Relaxed structures: amorphous SiO2/HfO2 with an oxide layer of 75% Pr and 25% Be

Each slab has the added oxide between SiO2 below and HfO2 above. Learned potentials melted, quenched and relaxed it. DFT then relaxed only its middle, for up to 12 steps.

A slab (Be2Hf24O107Pr6Si24), relaxed in r2SCAN:
163
Lattice="10.5 0 0 0 10.5 0 0 0 29" pbc="T T F"
O 10.209 9.089 5.435
O 7.659 10.104 5.425
O 9.969 1.146 5.522
O 5.818 1.536 5.54
O 5.078 9.391 5.5
O 4.571 6.675 5.616
O 2.568 8.235 5.635
O 1.618 2.688 5.785
Si 6.171 0 6.001
O 4.926 4.071 5.987
O 2.42 5.132 6.026
Si 9.177 10.267 5.955
Si 4.148 8.184 6.089
Si 1.2 8.951 6.149
O 7.561 3.459 6.174
O 1.77 10.483 6.161
Si 0.911 1.338 6.291
Si 6.017 2.934 6.379
Si 4.015 5.354 6.404
Si 1.333 4.062 6.62
O 10.188 4.301 6.627
Si 8.727 3.839 7.264
O 0.701 8.116 7.453
O 6.209 0.022 7.631
O 9.097 10.41 7.595
O 4.386 8.223 7.712
O 0.667 1.459 7.891
O 5.759 2.565 7.95
O 4.184 5.686 8.013
O 1.819 3.884 8.141
O 8.077 5.046 8.125
O 8.884 2.545 8.237
Si 9.695 1.157 8.481
Si 5.887 1.155 8.741
Si 4.749 7.035 8.772
O 6.361 6.863 8.982
Si 0.97 7.788 8.988
O 1.6 6.279 9.134
Si 7.172 5.513 9.361
Si 1.982 4.727 9.517
O 2.084 8.847 9.577
O 4.601 0.823 9.724
O 6.101 4.44 9.909
O 10.189 7.976 9.948
O 9.679 0.832 10.06
O 6.875 1.318 10.051
O 4.042 7.303 10.204
O 3.408 4.399 10.252
O 8.247 5.861 10.499
O 0.845 4.25 10.56
Si 4.868 4.193 10.944
Si 2.894 8.282 10.881
Si 5.546 1.183 11.073
Si 0.092 8.2 11.519
Si 9.972 0.8 11.65
O 5.078 2.694 11.573
O 1.621 7.595 11.743
O 3.62 9.197 11.94
O 0.057 9.774 11.899
O 0.438 2.096 11.998
Si 8.738 5.889 11.991
Si 0.552 3.754 12.073
O 5.017 5.357 12.073
O 5.732 0.039 12.169
Be 5.127 9.122 12.229
O 9.537 7.27 12.336
O 9.642 4.606 12.439
O 8.784 1.019 12.764
O 7.479 5.894 13.043
O 5.575 7.84 13.034
O 1.665 4.087 13.167
Si 5.845 6.245 13.202
Si 9.309 1.225 14.324
Pr 2.748 5.982 14.433
O 0.101 0.297 14.502
O 5.311 5.621 14.571
O 4.42 1.611 14.654
O 9.876 2.739 14.713
O 0.666 6.75 14.694
Pr 1.894 2.229 14.891
Pr 9.198 5.736 15.036
Pr 4.446 9.852 15.194
O 8.168 1.162 15.51
Pr 5.414 3.339 15.622
O 2.945 7.964 15.724
Pr 0.5 8.868 15.652
O 3.014 4.118 15.756
O 8.643 7.77 15.767
O 2.491 0.271 15.891
Be 8.784 2.711 15.912
O 7.841 3.962 15.891
O 1.52 2.43 17.494
O 4.054 2.419 17.536
O 9.273 2.503 17.458
O 9.388 5.795 17.455
O 4.116 5.927 17.55
O 4.177 9.537 17.508
O 6.855 9.485 17.51
O 9.429 9.597 17.477
O 6.698 2.425 17.623
O 1.605 5.982 17.587
O 6.873 5.995 17.658
Hf 8.131 7.742 17.696
Hf 8.105 0.694 17.826
Hf 2.938 7.654 17.841
O 1.566 9.328 17.76
Hf 2.826 0.681 17.915
Hf 2.871 4.243 17.867
Hf 8.067 4.255 17.984
Hf 0.191 2.472 19.085
Hf 0.241 5.949 19.093
Hf 5.47 5.99 19.121
Hf 5.527 9.457 19.114
Hf 5.392 2.416 19.171
O 9.579 7.693 19.163
Hf 0.161 9.463 19.175
O 9.527 0.764 19.315
O 4.324 4.194 19.324
O 4.344 7.743 19.311
O 4.302 0.677 19.39
O 9.571 4.184 19.387
O 1.556 0.729 19.546
O 6.87 0.675 19.532
O 1.59 4.175 19.522
O 6.855 7.765 19.548
O 6.815 4.198 19.592
O 1.603 7.631 19.592
O 0.443 2.448 21.239
O 5.693 2.45 21.243
O 5.696 5.949 21.242
O 0.448 5.951 21.242
O 0.446 9.453 21.242
O 5.696 9.452 21.244
O 8.222 2.449 21.439
O 2.971 2.45 21.441
O 2.975 5.948 21.44
O 8.224 5.949 21.437
O 8.223 9.45 21.446
O 2.974 9.45 21.44
Hf 1.86 0.699 21.725
Hf 7.111 0.699 21.729
Hf 1.861 4.199 21.726
Hf 7.11 4.199 21.726
Hf 1.863 7.699 21.726
Hf 7.112 7.699 21.727
Hf 4.446 2.449 22.83
Hf 9.697 2.448 22.826
Hf 4.448 5.948 22.829
Hf 9.697 5.948 22.827
Hf 4.448 9.45 22.829
Hf 9.7 9.448 22.83
O 0.496 0.7 23.199
O 5.744 0.701 23.201
O 0.493 4.199 23.197
O 5.743 4.198 23.199
O 8.552 4.199 23.25
O 0.495 7.701 23.198
O 5.745 7.698 23.2
O 3.303 0.7 23.252
O 8.554 0.701 23.254
O 3.301 4.2 23.255
O 3.304 7.7 23.251
O 8.554 7.697 23.253

A slab (Be2Hf24O107Pr6Si24), relaxed in r2SCAN:
163
Lattice="10.5 0 0 0 10.5 0 0 0 29" pbc="T T F"
O 7.376 3.233 5.128
O 6.539 0.26 5.536
Si 7.037 1.801 5.913
O 9.09 5.178 6.029
O 6.461 5.6 6.082
Si 7.638 4.477 6.169
O 8.537 1.467 6.441
O 4.227 7.091 6.542
O 10.352 9.984 6.498
O 6.605 8.215 6.601
O 0.634 2.072 6.722
O 5.668 2.308 6.653
O 10.481 7.232 6.757
Si 6.073 9.755 6.753
Si 5.798 6.813 6.911
O 4.453 9.65 6.89
Si 9.944 0.983 7.028
O 2.06 8.692 7.023
O 3.15 3.108 7.119
O 0.946 4.693 7.13
Si 10.15 5.696 7.154
Si 0.469 8.68 7.274
Si 3.575 8.362 7.36
Si 1.544 3.213 7.459
O 7.687 3.846 7.667
Si 4.573 2.698 7.779
O 6.627 10.364 8.169
O 5.784 6.479 8.519
O 9.738 0.863 8.628
O 9.519 5.755 8.647
O 4.537 1.378 8.735
O 5.279 3.87 8.694
O 3.736 7.984 8.949
O 0.088 8.867 8.856
O 1.504 2.949 9.047
Si 6.876 3.673 9.052
Si 5.978 0.838 9.3
O 7.007 2.12 9.51
Si 4.894 7.091 9.727
Si 10.123 10.187 9.684
O 7.44 4.777 10.075
Si 8.986 5.272 10.067
Si 0.93 3.786 10.338
O 9.791 3.917 10.436
O 1.473 5.257 10.481
O 8.892 9.501 10.558
O 5.77 0.189 10.742
O 0.747 0.298 10.669
O 4.222 5.943 10.677
O 5.772 7.957 10.798
O 9.164 6.608 10.943
Si 9.138 8.113 11.533
O 1.229 2.783 11.608
Si 0.737 1.22 12.041
Pr 1.806 6.958 11.963
O 3.609 8.665 12.083
O 5.62 4.163 12.177
Si 4.521 5.345 12.21
Si 5.121 8.119 12.309
O 0.03 8.418 12.264
Pr 4.08 0.511 12.432
Pr 7.798 0.163 12.563
O 7.995 8.231 12.627
O 9.774 1.305 12.667
O 6.111 1.679 12.931
O 3.095 5.013 12.854
O 1.941 0.879 13.03
O 5.16 6.656 12.998
O 5.65 9.343 13.338
Si 6.085 3.204 13.44
O 0.518 6.079 13.646
Pr 1.09 3.968 13.877
O 7.502 3.617 14.102
O 4.828 3.266 14.439
Pr 9.494 7.694 14.625
O 7.706 9.529 14.856
Si 6.117 9.427 15.019
O 2.65 8.743 15.46
O 5.333 8.096 15.56
O 5.546 0.244 15.733
O 10.471 9.416 15.732
O 2.277 3.611 15.781
O 3.375 6.168 15.85
O 10.076 3.011 15.897
Hf 8.161 3.984 15.958
Hf 4.221 4.206 16.035
O 9.221 5.721 16.011
Si 3.776 7.743 15.99
O 6.196 5.026 16.227
Be 1.417 9.316 16.208
Be 1.019 3.269 16.667
Pr 9.606 0.741 17.092
O 7.567 2.284 17.109
O 4.65 2.7 17.358
Hf 5.965 0.979 17.637
O 3.826 7.798 17.63
O 1.296 1.885 17.695
O 0.813 7.228 17.738
O 1.46 9.966 17.697
O 0.868 4.561 17.782
O 7.885 7.254 17.771
O 7.565 10.146 17.756
O 7.988 4.677 17.99
O 4.282 5.114 18.043
O 3.987 0.194 18.074
Hf 6.301 5.96 18.053
Hf 9.619 6.061 18.111
Hf 2.496 6.174 18.258
Si 2.433 0.743 18.463
O 9.582 2.25 19.155
O 5.88 7.595 19.242
Hf 7.77 8.775 19.222
Hf 4.399 3.433 19.294
Hf 0.736 8.689 19.324
Hf 4.293 8.903 19.324
O 6.102 2.198 19.403
Hf 7.865 3.218 19.372
Hf 0.839 3.289 19.369
O 2.765 2.138 19.47
O 9.555 7.505 19.555
O 9.615 9.993 19.612
O 6.141 4.759 19.745
O 2.534 7.554 19.694
O 2.515 4.735 19.782
O 9.698 4.755 19.799
O 5.992 10.037 19.756
O 2.385 10.171 19.831
O 0.817 3.63 21.431
O 4.311 3.631 21.43
O 7.813 3.635 21.425
O 0.811 8.881 21.428
O 4.319 8.882 21.426
O 7.81 8.883 21.428
O 0.812 0.906 21.628
O 4.316 0.906 21.621
O 7.814 0.911 21.612
O 0.816 6.156 21.623
O 4.314 6.158 21.619
O 7.813 6.158 21.621
Hf 2.564 5.041 21.915
Hf 6.062 5.043 21.91
Hf 9.563 5.044 21.911
Hf 2.563 10.293 21.911
Hf 6.066 10.291 21.91
Hf 9.561 10.293 21.912
Hf 0.813 2.379 23.015
Hf 4.315 2.376 23.012
Hf 7.813 2.377 23.007
Hf 0.814 7.627 23.011
Hf 4.315 7.627 23.01
Hf 7.813 7.628 23.012
O 2.565 1.228 23.438
O 6.068 1.226 23.435
O 9.559 1.229 23.438
O 2.563 3.669 23.389
O 6.062 3.668 23.381
O 9.562 3.671 23.382
O 2.565 6.479 23.439
O 6.062 6.477 23.438
O 9.563 6.479 23.437
O 2.564 8.92 23.38
O 6.063 8.919 23.386
O 9.558 8.92 23.383

A slab (Be2Hf24O107Pr6Si24), relaxed in r2SCAN:
163
Lattice="10.5 0 0 0 10.5 0 0 0 29" pbc="T T F"
O 6.931 1.698 5.174
O 6.355 4.455 5.403
O 7.755 9.486 5.398
O 8.863 3.273 5.523
O 6.727 7.056 5.673
Si 7.271 3.165 5.818
O 9.401 7.14 5.761
Si 6.895 0.259 5.975
O 0.881 2.665 6.011
O 5.298 10.439 5.977
O 4.234 6.1 6.088
Si 8.002 7.991 6.059
Si 5.842 5.8 6.218
O 1.516 6.285 6.226
O 3.029 1.208 6.595
O 3.01 3.944 6.618
Si 10.006 3.238 6.66
Si 2.876 5.554 6.811
Si 10.464 6.344 6.767
Si 2.219 2.569 6.93
O 10.113 4.796 7.106
Si 4.367 0.51 7.181
O 7.133 3.147 7.43
O 7.339 0.576 7.534
O 8.03 8.326 7.644
O 6.109 5.636 7.806
O 9.803 2.257 7.978
O 5.075 1.674 8.083
O 4.183 9.731 8.143
O 10.271 7.116 8.191
Si 6.678 1.872 8.301
O 2.779 5.827 8.411
O 1.797 2.549 8.509
Si 8.895 7.682 8.849
Si 0.35 2.73 9.23
Si 6.638 5.87 9.32
O 8.167 6.37 9.394
O 0.441 4.356 9.519
Si 1.84 5.192 9.627
Si 4.218 9.644 9.761
O 6.765 1.998 9.927
O 9.449 8.767 9.898
O 6.611 4.47 10.069
O 3.564 8.168 10.062
O 5.825 9.493 10.146
O 5.855 6.911 10.259
O 2.831 4.159 10.414
O 0.087 1.968 10.636
O 1.584 6.478 10.585
O 3.538 0.223 10.69
Si 6.376 3.197 10.986
Si 6.161 8.252 11.123
Si 2.868 7.28 11.174
Si 9.144 8.93 11.47
O 7.708 8.223 11.594
O 9.133 0.069 11.718
O 4.949 3.62 11.814
Si 3.574 4.512 11.778
O 3.826 6.123 11.833
Si 10.327 1.251 12.097
O 7.268 2.945 12.283
O 2.319 8.315 12.313
O 10.18 8.179 12.437
O 5.358 8.438 12.512
O 1.092 0.553 12.774
O 5.641 0.894 13.005
Pr 3.612 10.382 12.957
Hf 7.543 0.883 13.135
O 2.718 4.174 13.109
O 9.46 2.033 13.229
Si 1.037 7.978 13.302
O 1.307 6.429 13.67
O 7.83 9.544 13.856
Pr 6.144 3.807 14.194
Si 2.042 5.091 14.287
Be 1.105 0.365 14.437
Hf 6.242 8.254 14.417
O 6.763 6.332 14.467
O 1.096 8.999 14.541
O 2.498 1.034 14.818
Be 8.185 5.864 14.902
O 4.316 8.446 14.9
O 7.339 1.764 14.97
O 0.867 4.311 15.063
O 8.322 4.319 15.107
O 10.387 0.737 15.338
O 3.202 5.636 15.29
O 9.396 6.772 15.283
O 4.309 2.994 15.421
Hf 9.29 2.398 15.563
Pr 9.373 9.147 15.85
Si 3.473 1.665 15.941
O 6.903 9.195 16.119
O 4.581 0.507 16.204
Hf 3.301 7.456 16.261
Hf 10.339 5.425 16.475
Hf 6.497 0.581 16.749
O 9.916 3.555 17.122
O 8.484 1.288 17.163
O 2.677 2.211 17.32
O 2.347 8.8 17.346
O 1.46 6.237 17.387
O 4.699 6.832 17.442
Pr 4.34 4.177 17.618
O 5.733 2.341 17.749
O 8.787 6.025 17.778
O 9.192 8.879 18.166
O 6.515 10.48 18.679
O 6.252 5.019 18.881
O 0.822 0.224 19.005
Pr 8.622 3.961 19.02
Hf 2.225 9.307 19.177
Pr 8.947 0.447 19.312
Hf 1.964 1.852 19.255
Hf 9.074 7.258 19.253
O 3.5 0.301 19.379
O 3.502 5.372 19.415
Hf 5.351 6.636 19.391
Hf 5.379 1.412 19.477
Hf 1.714 6.194 19.496
O 10.422 5.446 19.636
O 0.179 2.634 19.88
O 3.74 2.751 19.875
O 7.155 7.644 19.885
O 3.522 7.882 19.921
O 0.545 7.981 19.871
O 7.206 2.351 19.999
O 1.935 1.363 21.563
O 5.438 1.364 21.562
O 8.933 1.358 21.56
O 1.929 6.612 21.561
O 5.436 6.615 21.558
O 8.938 6.607 21.558
O 5.435 3.89 21.749
O 5.435 9.14 21.75
O 1.936 3.889 21.751
O 8.935 3.884 21.755
O 1.935 9.139 21.752
O 8.937 9.135 21.751
Hf 0.185 2.77 22.043
Hf 3.685 2.773 22.044
Hf 7.184 2.771 22.045
Hf 0.184 8.018 22.045
Hf 3.683 8.024 22.041
Hf 7.184 8.022 22.039
Hf 1.935 0.106 23.144
Hf 5.436 0.107 23.143
Hf 8.935 0.104 23.143
Hf 1.935 5.356 23.142
Hf 5.435 5.357 23.14
Hf 8.935 5.355 23.143
O 0.183 1.395 23.515
O 3.685 1.398 23.514
O 7.186 1.397 23.519
O 0.182 6.646 23.519
O 3.683 6.648 23.511
O 7.184 6.649 23.511
O 0.186 4.205 23.569
O 3.686 4.207 23.569
O 7.182 4.208 23.569
O 0.186 9.455 23.571
O 3.686 9.456 23.571
O 7.184 9.456 23.566

A slab (Be2Hf24O107Pr6Si24), relaxed in r2SCAN:
163
Lattice="10.5 0 0 0 10.5 0 0 0 29" pbc="T T F"
O 0.493 5.216 5.153
O 2.573 7.153 5.341
O 10.473 7.84 5.596
O 10.097 2.412 5.756
Si 1.056 6.641 5.778
O 5.292 7.533 5.861
O 3.752 9.564 5.893
O 7.954 8.522 6.006
Si 0.107 3.94 6.145
O 7.368 5.939 6.221
Si 3.743 7.962 6.193
O 5.491 1.182 6.359
Si 6.806 7.455 6.476
Si 9.496 8.738 6.548
O 10.063 10.273 6.483
O 2.925 1.389 6.632
Si 4.159 0.345 6.785
O 1.523 3.655 6.849
O 8.011 1.134 6.893
Si 9.605 1.288 6.865
O 6.892 3.44 7.013
O 9.396 4.462 7.083
Si 7.82 4.749 7.246
Si 6.64 1.864 7.29
O 1.114 6.364 7.37
Si 2.595 2.684 7.523
O 3.906 3.559 7.842
O 3.295 7.754 7.757
O 6.683 7.696 8.088
O 9.544 8.254 8.109
O 5.128 5.672 8.31
O 4.412 10.347 8.321
O 10.08 1.79 8.359
Si 2.109 6.927 8.502
O 7.615 5.301 8.764
O 6.284 1.548 8.856
O 2.072 2.208 8.959
Si 4.027 4.717 8.963
Si 6.416 6.373 8.973
O 0.851 10.168 9.069
O 2.719 5.629 9.175
Si 0.772 1.285 9.314
Si 0.04 8.766 9.302
Si 5.36 0.41 9.553
O 1.273 7.754 9.587
O 6.404 9.908 10.232
O 4.103 4.113 10.483
O 6.175 6.424 10.553
O 4.452 1.096 10.718
O 9.732 8.809 10.701
O 0.417 1.381 10.877
Be 7.501 10.441 11.033
O 1.376 4.539 11.087
O 9.661 6.154 11.297
O 8.357 1.022 11.505
Si 2.868 4.184 11.646
O 9.497 3.454 11.701
Si 10.444 4.799 11.803
Si 9.681 1.835 11.901
Si 9.466 7.67 11.91
O 2.754 2.61 12.086
Si 4.117 1.712 12.192
O 7.925 7.952 12.279
Pr 5.894 5.06 12.406
Pr 1.389 9.868 12.536
O 3.517 5.213 12.701
O 5.172 2.703 12.872
O 5.72 9.127 12.934
O 3.635 0.396 13.07
O 10.46 8.134 13.071
O 3.138 8.456 13.188
O 10.308 1.271 13.27
O 0.305 5.084 13.312
Si 6.941 8.24 13.544
Si 4.326 9.492 13.707
O 6.275 6.859 14.06
O 5.752 0.726 14.534
O 6.408 4.351 14.626
Be 10.417 0.718 14.714
O 7.764 9.043 14.688
Si 10.222 5.386 14.797
O 1.143 10.206 14.789
O 8.858 6.293 14.946
Pr 3.154 6.515 14.852
Hf 5.294 2.741 15.159
O 9.859 3.923 15.31
O 0.873 6.394 15.316
O 4.251 9.172 15.306
O 3.779 4.131 15.554
Hf 7.142 0.239 15.736
O 9.229 0.766 15.701
Hf 7.04 5.851 15.922
Pr 10.046 8.33 15.912
O 7.129 2.235 15.967
O 3.835 1.37 16.343
Hf 2.652 10.041 16.436
O 5.041 6.181 16.497
Hf 9.057 2.723 16.644
O 2.426 8.016 16.831
O 7.31 7.414 17.189
O 7.934 4.46 17.311
O 0.847 10.224 17.296
Hf 3.883 4.713 17.52
O 1.921 5.011 17.494
O 6.259 0.04 17.574
O 0.254 2.767 17.559
O 5.456 3.286 17.561
O 10.252 7.152 17.81
Pr 5.038 8.062 18.017
Hf 4.407 1.449 18.258
O 3.569 10.144 18.268
O 8.32 1.99 18.568
Hf 1.626 6.852 18.559
O 3.212 3.002 18.7
O 9.008 9.672 18.745
O 3.647 6.384 18.752
Hf 6.968 3.53 18.904
Hf 1.289 3.52 18.971
Hf 0.35 10.358 19.155
Hf 7.378 0.134 19.276
Pr 8.411 7.085 19.272
O 6.011 1.736 19.657
O 0.825 5.346 19.734
O 6.72 5.318 19.656
O 1.154 8.647 19.687
O 6.58 8.792 19.693
O 1.004 1.65 19.764
O 4.762 0.026 21.362
O 10.013 0.024 21.358
O 4.762 3.53 21.364
O 10.014 3.525 21.354
O 4.761 7.026 21.365
O 10.011 7.024 21.355
O 7.292 0.023 21.548
O 7.292 3.523 21.549
O 2.042 0.023 21.561
O 2.043 3.522 21.558
O 2.042 7.025 21.56
O 7.289 7.021 21.556
Hf 0.929 1.772 21.843
Hf 6.177 1.772 21.839
Hf 0.93 5.273 21.84
Hf 6.175 5.271 21.847
Hf 0.928 8.772 21.843
Hf 6.177 8.773 21.842
Hf 3.516 0.023 22.95
Hf 8.763 0.021 22.94
Hf 8.765 3.52 22.939
Hf 8.766 7.019 22.941
Hf 3.515 3.523 22.951
Hf 3.515 7.023 22.951
O 4.812 1.776 23.316
O 10.06 1.775 23.314
O 4.812 5.274 23.326
O 10.061 5.27 23.311
O 4.814 8.775 23.32
O 10.061 8.769 23.314
O 2.37 1.773 23.375
O 7.619 1.77 23.363
O 2.369 5.274 23.371
O 7.62 5.269 23.369
O 2.371 8.774 23.374
O 7.62 8.774 23.364

A slab (Be2Hf24O107Pr6Si24), relaxed in r2SCAN:
163
Lattice="10.5 0 0 0 10.5 0 0 0 29" pbc="T T F"
O 1.396 0.926 5.394
O 4.021 1.155 5.436
O 2.792 8.955 5.441
O 6.609 2.054 5.59
O 0.823 3.657 5.7
O 9.337 1.757 5.842
Si 2.76 0.124 5.854
O 4.261 6.503 5.891
O 4.731 3.863 5.965
Si 0.438 2.083 6.084
Si 5.057 2.26 6.122
O 1.676 6.366 6.289
Si 2.963 7.455 6.272
O 9.622 5.495 6.501
Si 7.914 2.068 6.595
Si 0.707 5.04 6.638
Si 5.08 5.308 6.689
O 6.716 5.609 6.702
O 8.079 3.522 7.299
Si 8.201 5.135 7.271
O 2.84 0.066 7.474
O 0.707 1.94 7.666
O 5.08 1.998 7.735
O 3.342 8.028 7.749
O 7.493 1.018 7.785
O 5.368 9.921 8.049
O 1.086 4.467 8.15
O 4.499 5.243 8.219
Si 3.788 9.513 8.242
Si 6.01 0.874 8.464
O 8.447 5.785 8.728
Si 0.792 3.009 8.869
O 8.966 8.34 9.358
O 2.23 2.65 9.555
O 9.269 0.53 9.8
Si 4.76 5.077 9.789
O 3.324 9.698 9.819
Si 8.987 6.801 9.868
O 10.238 2.965 10.046
O 0.716 9.259 10.045
O 5.979 0.793 10.057
O 5.488 3.666 10.123
Si 9.626 9.527 10.278
O 7.847 2.749 10.36
O 5.703 6.259 10.377
O 10.446 6.39 10.497
O 3.405 5.105 10.643
Si 9.18 1.889 10.673
Si 2.026 9.781 10.815
Si 2.395 2.171 11.07
Si 6.62 3.302 11.213
O 8.079 6.834 11.235
O 1.512 0.822 11.305
O 3.87 1.674 11.369
Si 5.264 0.915 11.502
Si 6.653 6.213 11.7
O 9.155 9.452 11.821
O 2.029 3.409 12.052
O 6.979 4.631 12.06
Si 2.845 4.813 12.127
Si 0.319 6.324 12.084
O 9.344 1.627 12.246
O 6.194 2.082 12.221
O 2.269 9.092 12.216
O 1.921 6.119 12.42
O 5.28 10.171 12.478
Be 9.003 8.312 12.827
O 10.139 5.122 12.884
O 6.092 7.014 12.943
O 10.406 7.624 12.967
O 3.974 4.724 13.283
Pr 9.331 3.301 13.846
Pr 3.922 8.585 13.764
Pr 0.483 10.432 13.816
O 8.158 8.501 14.1
Pr 7.075 0.366 14.168
O 0.966 2.216 14.427
O 7.197 2.943 14.505
Si 3.962 5.073 14.903
Hf 6.853 7.202 14.944
O 5.778 9.118 15.034
O 2.377 9.863 15.012
O 8.298 5.881 15.121
Pr 0.045 6.408 15.143
O 4.746 6.47 15.069
O 9.119 0.324 15.211
O 2.409 4.837 15.378
O 4.848 3.909 15.707
Si 6.322 3.062 15.814
O 0.173 8.608 15.929
O 10.104 3.959 15.959
Hf 1.378 3.083 16.096
O 5.981 1.564 16.246
Hf 8.994 9.347 16.891
O 6.95 4.079 16.997
O 7.229 7.71 16.972
Hf 1.841 9.797 17.009
O 1.182 1.43 17.08
O 3.356 8.419 17.143
Pr 5.342 9.68 17.239
O 10.396 6.1 17.446
O 3.509 0.534 17.462
O 3.793 5.875 17.63
O 7.515 10.495 17.616
Hf 9.163 4.44 17.75
O 10.421 10.159 17.924
Hf 5.045 4.422 18.009
O 3.096 3.452 18.261
O 8.743 2.591 18.355
O 0.537 3.59 18.411
Be 1.857 4.351 18.728
Hf 3.436 7.307 18.84
O 8.915 8.229 18.797
O 1.607 8.311 18.842
Hf 0.055 1.467 18.909
Hf 7.193 1.417 19.008
O 5.521 2.774 19.002
Hf 7.112 7.212 19.035
Hf 3.724 1.611 19.056
Hf 0.092 7.161 19.11
O 5.34 8.122 19.062
O 5.811 5.571 19.41
O 8.739 5.624 19.396
O 5.388 0.375 19.501
O 1.846 5.713 19.496
O 1.892 0.773 19.581
O 8.887 0.53 19.688
O 0.139 1.665 21.171
O 3.649 1.665 21.173
O 7.139 1.665 21.174
O 0.144 6.916 21.171
O 3.647 6.913 21.172
O 7.141 6.915 21.172
O 0.144 4.385 21.36
O 3.646 4.384 21.362
O 7.148 4.385 21.364
O 0.139 9.636 21.374
O 3.643 9.635 21.371
O 7.138 9.634 21.373
Hf 1.895 5.499 21.649
Hf 5.396 5.502 21.649
Hf 1.891 0.247 21.655
Hf 8.888 0.248 21.657
Hf 5.391 0.252 21.66
Hf 8.895 5.499 21.65
Hf 0.142 2.912 22.754
Hf 3.643 2.913 22.756
Hf 7.143 2.913 22.758
Hf 0.14 8.158 22.76
Hf 3.642 8.159 22.76
Hf 7.138 8.159 22.761
O 1.891 1.613 23.127
O 5.392 1.617 23.137
O 8.889 1.613 23.13
O 1.891 6.86 23.127
O 5.392 6.862 23.131
O 8.892 6.862 23.129
O 1.892 4.055 23.174
O 5.394 4.059 23.175
O 8.896 4.057 23.18
O 1.891 9.302 23.183
O 5.388 9.306 23.189
O 8.887 9.303 23.185

A slab (Be2Hf24O107Pr6Si24), relaxed in r2SCAN:
163
Lattice="10.5 0 0 0 10.5 0 0 0 29" pbc="T T F"
O 1.267 0.123 5.237
O 0.49 7.967 5.342
O 6.557 0.323 5.432
O 2.345 2.781 5.409
O 3.813 0.568 5.549
O 9.202 10.196 5.478
O 9.549 5.747 5.73
O 5.148 8.707 5.838
Si 0.176 9.542 5.809
Si 2.338 1.19 5.867
O 1.743 5.409 5.894
O 7.135 4.186 6.055
O 4.388 4.452 6.122
Si 0.481 6.482 6.128
Si 5.132 10.328 6.095
O 7.004 6.656 6.151
Si 2.765 4.144 6.264
Si 8.097 5.47 6.431
Si 7.849 10.387 6.362
Si 6.256 7.944 6.769
Si 5.749 4.013 6.946
O 7.51 8.94 7.033
O 0.181 9.492 7.424
O 1.971 1.234 7.45
O 5.652 2.505 7.5
O 7.8 0.941 7.624
O 5.297 0.058 7.72
O 0.517 6.892 7.702
O 2.685 3.723 7.835
O 8.501 5.274 8.006
O 5.387 7.601 8.1
Si 6.307 1.23 8.271
O 5.978 4.854 8.336
Si 0.326 8.301 8.492
Si 2.272 2.344 8.58
Si 7.338 5.246 9.137
O 1.674 8.536 9.372
O 3.367 1.589 9.54
O 9.591 8.191 9.538
O 1.219 2.947 9.686
Si 5.696 7.445 9.703
O 6.463 1.121 9.824
O 7.143 6.716 9.776
O 4.545 6.503 10.311
O 7.586 4.265 10.361
O 5.878 8.714 10.721
Si 1.78 8.818 10.945
O 2.595 4.995 10.976
Si 3.118 1.148 11.094
Si 1.682 3.64 11.116
Si 9.54 7.888 11.145
O 2.185 10.335 11.248
Si 5.964 1.216 11.346
O 5.705 2.79 11.532
Si 3.495 6.236 11.508
O 9.718 6.336 11.498
O 4.503 0.618 11.715
O 2.731 7.721 11.687
O 0.353 8.707 11.722
Si 7.005 3.736 11.768
O 2.49 2.422 11.859
O 8.293 8.574 11.902
O 0.412 4.075 11.96
Si 6.726 9.056 12.088
O 6.951 0.207 12.155
O 8.101 2.755 12.368
Si 10.4 5.424 12.715
O 6.506 4.789 12.908
O 4.171 5.993 12.94
O 6.243 8.634 13.532
O 0.937 6.298 13.576
O 9.29 4.925 13.771
Si 5.128 4.994 13.862
O 4.396 3.585 14.07
Pr 2.04 8.601 14.21
Hf 8.156 3.111 14.347
Pr 8.868 10.21 14.274
O 2.876 0.315 14.771
O 9.459 1.817 14.766
O 10.386 8.629 14.852
Hf 4.312 1.754 15.017
O 6.509 1.92 14.96
O 5.618 5.781 15.185
Pr 9.858 6.375 15.597
O 7.92 4.422 15.826
Pr 5.7 8.331 15.849
O 3.206 7.627 15.869
Be 6.904 5.586 16.149
O 7.663 10.22 16.115
O 5.077 0.156 16.178
Be 6.523 0.857 16.222
O 7.706 7.028 16.207
O 3.726 2.542 16.671
Pr 2.894 0.06 17.515
O 1.51 5.269 17.602
O 1.432 8.668 17.738
O 9.485 1.445 17.833
O 6.756 1.518 17.765
O 6.682 5.41 17.846
O 9.448 5.59 17.829
Hf 2.681 7.057 17.767
Pr 8.288 3.434 17.894
O 9.319 8.654 17.928
O 1.656 1.969 18.044
O 6.766 8.762 18.05
Hf 2.8 3.678 18.142
Hf 8.259 10.392 18.183
O 4.162 8.297 18.282
O 3.936 5.552 18.428
Hf 8.084 7.071 18.373
O 4.455 0.229 19.278
O 4.458 3.276 19.28
Hf 0.276 1.633 19.449
Hf 0.287 5.325 19.445
Hf 5.708 1.742 19.483
Hf 5.569 5.098 19.454
Hf 0.297 8.749 19.457
Hf 5.501 8.978 19.534
O 9.849 3.515 19.574
O 1.696 7.004 19.799
O 9.605 10.409 19.772
O 6.963 0.026 19.94
O 6.913 3.514 19.896
O 1.831 3.773 19.927
O 6.6 6.993 19.918
O 9.545 7.016 19.869
O 1.63 10.45 19.879
O 0.523 1.772 21.579
O 5.769 1.778 21.585
O 0.515 5.276 21.583
O 5.767 5.272 21.57
O 0.516 8.766 21.585
O 5.769 8.767 21.578
O 3.047 1.77 21.778
O 8.296 1.774 21.773
O 3.041 5.271 21.772
O 8.294 5.274 21.782
O 3.044 8.77 21.773
O 8.295 8.775 21.786
Hf 1.932 0.02 22.064
Hf 7.183 0.024 22.069
Hf 1.931 3.521 22.062
Hf 7.18 3.524 22.063
Hf 1.926 7.021 22.067
Hf 7.182 7.023 22.063
Hf 4.515 1.771 23.168
Hf 9.767 1.774 23.162
Hf 4.517 5.271 23.155
Hf 9.765 5.273 23.171
Hf 4.515 8.768 23.16
Hf 9.767 8.772 23.172
O 0.56 0.023 23.535
O 5.809 0.02 23.536
O 0.56 3.524 23.535
O 5.809 3.528 23.535
O 0.559 7.023 23.545
O 5.808 7.018 23.531
O 3.369 0.019 23.591
O 8.62 0.03 23.597
O 3.369 3.522 23.589
O 8.618 3.522 23.592
O 3.368 7.021 23.587
O 8.617 7.024 23.597
